Relaxed point defects in Bi4Te5S (Cm)

Each is one defect in a periodic cell, named by the atoms that it adds and removes. Nearby atoms may have rearranged, and its site needn't be the most stable one. Unless it was free, the lattice is the bulk crystal's, which may come from another functional.

One interstitial Bi atom (Bi21S5Te25, charge +2, atomic moments summing to 0.7 μB), loosely relaxed in r2SCAN+rVV10:
51
Lattice="-0.8984 -8.6692 7.4359 -10.4438 6.5019 0.0324 -9.5454 -6.5019 -7.4035" pbc="T T T"
Bi -9.602 -6.356 -7.325
Te -14.152 -4.382 -6.679
Te -18.164 -2.146 -5.787
Te -11.737 -2.148 -5.107
Te -11.743 -6.497 -5.033
Bi -16.183 -0.139 -4.423
Bi -16.121 -4.399 -4.346
Bi -10.163 0.004 -3.664
Bi -10.189 -4.323 -3.578
Bi -10.149 -8.628 -3.477
Te -14.809 2.205 -3.051
Te -14.568 -6.552 -2.852
Te -14.565 -2.217 -2.918
Te -8.198 -6.477 -2.198
Te -8.206 -2.125 -2.185
Te -18.592 -4.353 -2.149
S -11.755 -8.64 -1.292
S -11.779 -4.342 -1.314
S -11.602 -0.061 -1.339
S -11.642 4.469 -1.266
Bi -16.787 -2.227 -0.763
Bi -6.512 -4.318 -0.731
Bi -6.299 0.008 -0.723
Bi -16.734 -6.522 -0.626
Bi -13.155 2.229 -0.513
Bi -10.5 -10.789 0.02
Bi -10.579 -6.437 -0.002
Bi -10.532 -2.247 0.018
Bi -10.089 2.125 0.184
Te -4.697 -6.543 0.652
Te -15.12 -4.308 0.734
Te -15.057 -8.692 0.751
Te -4.76 -2.18 0.753
Te -8.657 -8.613 1.51
Te -8.677 -12.968 1.587
Te -8.702 -4.372 1.592
Te -8.64 -0.131 1.611
Te -12.667 -6.46 2.363
Te -12.627 -2.148 2.381
Te -2.085 -4.362 2.541
Bi -6.753 -10.659 2.931
Bi -6.572 -6.451 3.069
Bi -6.642 -2.208 3.194
Bi -11.087 -4.333 3.853
Bi -10.991 -0.114 3.953
Te -5.067 -8.671 4.497
Te -5.006 -4.356 4.562
Te -9.034 -6.493 5.227
Te -9.057 -2.211 5.341
S -2.163 -6.481 6.134
Bi -7.136 -4.379 6.792

Bi in place of one S atom (Bi21S4Te25, charge -1), relaxed in r2SCAN+rVV10:
50
Lattice="-0.8984 -8.6692 7.4359 -10.4438 6.5019 0.0324 -9.5454 -6.5019 -7.4035" pbc="T T T"
Bi -9.573 -6.462 -7.389
Te -14.177 -4.352 -6.688
Te -18.132 -2.115 -5.816
Te -11.674 -2.175 -5.107
Te -11.677 -6.477 -5.037
Bi -16.205 -4.37 -4.386
Bi -16.167 -0.054 -4.382
Bi -10.188 0.012 -3.596
Bi -10.099 -8.655 -3.544
Bi -10.111 -4.318 -3.523
Te -14.599 -6.52 -2.91
Te -14.581 -2.222 -2.919
Te -14.568 2.186 -2.921
Te -8.109 -6.471 -2.169
Te -18.562 -4.332 -2.15
Te -8.163 -2.154 -2.137
Bi -12.369 0.001 -1.364
S -11.68 -8.653 -1.314
S -11.709 -4.352 -1.281
S -11.723 4.385 -1.309
Bi -6.249 -4.338 -0.7
Bi -6.285 -0.018 -0.687
Bi -16.704 -6.512 -0.643
Bi -16.715 -2.166 -0.608
Bi -10.481 -10.82 0.011
Bi -10.453 -6.47 0.035
Bi -10.631 2.196 -0.003
Bi -10.595 -2.159 0.051
Te -15.049 -8.688 0.735
Te -4.62 -2.171 0.729
Te -4.614 -6.518 0.754
Te -15.073 -4.341 0.758
Te -8.605 -8.681 1.548
Te -8.662 -13.001 1.572
Te -8.613 -4.392 1.594
Te -8.691 -0.007 1.553
Te -12.582 -6.459 2.339
Te -2.149 -4.287 2.392
Te -12.605 -2.167 2.439
Bi -6.727 -6.496 3.043
Bi -6.636 -2.181 3.027
Bi -6.646 -10.807 3.061
Bi -11.012 -4.34 3.909
Bi -11.005 0.01 3.885
Te -5.073 -8.688 4.51
Te -5.076 -4.36 4.493
Te -9.064 -6.523 5.282
Te -9.041 -2.156 5.273
S -2.145 -6.486 6.112
Bi -7.183 -4.355 6.752

Te in place of one Bi atom (Bi39S10Te51, charge +1), loosely relaxed in r2SCAN+rVV10:
100
Lattice="-1.7968 0 14.8718 10.4438 -10.8365 -0.0324 10.4438 10.8365 -0.0324" pbc="T T T"
Te 5.785 -4.313 0.727
Te 16.222 -2.18 0.673
Te 5.751 -0.018 0.695
Te 16.219 2.158 0.676
Te 5.797 4.289 0.721
Te 12.213 -8.667 1.506
Te 12.216 -4.334 1.504
Te 12.167 -0.002 1.533
Te 12.209 4.329 1.505
Te 12.21 8.665 1.504
Te 8.346 -6.475 2.296
Te 18.791 0.016 2.265
Te 8.361 2.115 2.349
Te 8.342 6.508 2.298
Te 8.38 -2.069 2.366
Bi 14.238 -6.51 2.987
Bi 14.251 -2.172 2.982
Bi 3.783 -0.003 3.022
Bi 14.247 2.171 2.986
Bi 14.23 6.504 2.993
Bi 9.864 -8.663 3.816
Bi 9.891 -4.343 3.833
Te 9.893 0.002 3.825
Bi 9.881 4.351 3.833
Bi 9.862 8.674 3.819
Te 15.777 -4.341 4.477
Te 5.313 -2.178 4.518
Te 15.78 -0.007 4.482
Te 5.316 2.155 4.52
Te 15.773 4.324 4.483
Te 11.834 -6.495 5.197
Te 11.821 -2.145 5.181
Te 1.383 0.001 5.233
Te 11.811 2.144 5.178
Te 11.825 6.496 5.199
S 8.396 -0.005 5.881
S 8.308 -8.663 6.054
S 8.323 -4.345 6.057
S 8.313 4.366 6.057
S 8.305 8.688 6.056
Bi 13.689 -4.34 6.708
Bi 3.228 -2.166 6.747
Bi 13.69 0.001 6.714
Bi 3.23 2.159 6.749
Bi 13.68 4.332 6.708
Bi 9.486 -6.511 7.389
Bi 9.524 -2.202 7.374
Bi 19.928 0.014 7.358
Bi 9.518 2.234 7.381
Bi 9.479 6.539 7.39
Te 4.857 -4.357 8.131
Te 15.312 -2.175 8.112
Te 4.87 -0.013 8.132
Te 15.311 2.157 8.114
Te 4.866 4.329 8.133
Te 11.304 -4.325 8.939
Te 11.307 0 8.934
Te 11.292 4.321 8.936
Te 11.312 8.668 8.95
Te 11.315 -8.671 8.95
Te 7.446 -6.494 9.733
Te 7.454 -2.155 9.712
Te 17.888 0.017 9.711
Te 7.448 2.188 9.718
Te 7.441 6.522 9.736
Bi 13.34 -2.165 10.42
Bi 13.337 2.165 10.425
Bi 2.899 -4.324 10.471
Bi 2.894 -0.001 10.462
Bi 2.902 4.323 10.467
Bi 8.966 0.005 11.231
Bi 8.969 -8.667 11.261
Bi 8.96 -4.338 11.251
Bi 8.955 4.346 11.261
Bi 8.966 8.676 11.26
Te 14.878 -4.34 11.912
Te 4.437 -2.18 11.945
Te 14.868 -0.007 11.932
Te 4.439 2.157 11.946
Te 14.874 4.324 11.916
Te 10.942 -6.493 12.635
Te 10.935 6.492 12.632
Te 10.936 -2.175 12.651
Te 0.496 0.001 12.664
Te 10.938 2.175 12.652
S 7.412 -8.66 13.493
S 7.413 -4.325 13.489
S 7.42 0.006 13.474
S 7.405 4.342 13.494
S 7.411 8.68 13.494
Bi 12.799 -4.345 14.153
Bi 2.329 -2.17 14.182
Bi 12.785 -0.001 14.157
Bi 2.336 2.161 14.182
Bi 12.794 4.341 14.158
Bi 8.591 -6.492 14.819
Bi 8.608 -2.152 14.795
Bi 19.031 0.013 14.787
Bi 8.6 2.173 14.804
Bi 8.586 6.515 14.821

Bi in place of one Te atom (Bi41S10Te49, charge -1), relaxed in r2SCAN+rVV10:
100
Lattice="-1.7968 0 14.8718 10.4438 -10.8365 -0.0324 10.4438 10.8365 -0.0324" pbc="T T T"
Bi 10.403 -6.44 -0.027
Bi 10.408 6.449 -0.032
Te 5.778 -4.348 0.712
Te 16.26 -2.187 0.658
Te 5.774 -0.012 0.714
Te 16.263 2.153 0.66
Te 5.773 4.32 0.712
Te 12.213 -8.672 1.499
Te 12.194 -4.366 1.493
Te 12.243 -0.003 1.526
Te 12.198 4.359 1.497
Te 12.217 8.664 1.502
Te 8.364 -6.486 2.311
Te 8.366 -2.151 2.312
Te 18.812 0.008 2.254
Te 8.367 2.169 2.311
Te 8.364 6.498 2.309
Bi 14.226 -6.494 2.992
Bi 3.788 -0.002 3.028
Bi 14.229 6.487 2.99
Bi 14.432 -2.091 3.072
Bi 14.434 2.083 3.069
Bi 9.896 -8.66 3.815
Bi 9.907 -4.314 3.821
Bi 9.906 0.001 3.815
Bi 9.909 4.316 3.818
Bi 9.89 8.66 3.813
Te 15.815 -4.374 4.5
Te 5.331 -2.18 4.513
Te 5.33 2.162 4.512
Te 15.821 4.351 4.499
Bi 16.145 -0.013 4.561
Te 11.845 -6.508 5.208
Te 11.863 -2.168 5.196
Te 1.403 -0.009 5.229
Te 11.866 2.16 5.195
Te 11.849 6.498 5.207
S 8.32 -8.662 6.05
S 8.311 8.683 6.048
S 8.336 -4.318 6.06
S 8.339 0.009 6.056
S 8.336 4.332 6.058
Bi 13.857 -0.002 6.641
Bi 13.699 -4.326 6.717
Bi 13.702 4.325 6.712
Bi 3.253 -2.171 6.754
Bi 3.248 2.165 6.755
Bi 9.488 -6.477 7.388
Bi 9.533 -2.144 7.374
Bi 19.948 0.005 7.363
Bi 9.535 2.157 7.369
Bi 9.486 6.49 7.385
Te 15.338 -2.194 8.131
Te 4.885 -0.011 8.147
Te 15.342 2.168 8.123
Te 4.882 -4.345 8.151
Te 4.871 4.319 8.152
Te 11.326 -8.673 8.939
Te 11.33 -4.342 8.945
Te 11.33 4.338 8.943
Te 11.324 8.664 8.939
Te 11.296 -0.007 8.976
Te 7.461 -6.482 9.74
Te 7.466 -2.158 9.732
Te 17.909 0.009 9.682
Te 7.475 2.177 9.728
Te 7.462 6.491 9.734
Bi 13.341 -6.498 10.441
Bi 13.333 -2.154 10.43
Bi 13.334 2.153 10.422
Bi 13.343 6.497 10.437
Bi 2.898 0 10.458
Bi 9.009 -0.001 11.215
Bi 8.971 -8.669 11.27
Bi 8.971 -4.321 11.267
Bi 8.981 4.321 11.263
Bi 8.97 8.665 11.262
Te 14.874 -4.335 11.925
Te 14.885 -0.006 11.914
Te 14.872 4.316 11.921
Te 4.438 -2.175 11.954
Te 4.439 2.158 11.955
Te 10.939 -6.516 12.635
Te 10.947 6.502 12.636
Te 10.95 -2.168 12.654
Te 0.504 -0.011 12.655
Te 10.954 2.158 12.653
S 7.42 -8.69 13.465
S 7.417 -4.305 13.49
S 7.432 0.008 13.519
S 7.423 4.32 13.489
S 7.422 8.694 13.468
Bi 12.786 -4.329 14.17
Bi 2.352 -2.173 14.191
Bi 12.802 -0.002 14.169
Bi 2.347 2.168 14.188
Bi 12.789 4.324 14.169
Bi 19.033 0.001 14.74
Bi 8.613 -2.123 14.836
Bi 8.614 2.134 14.836
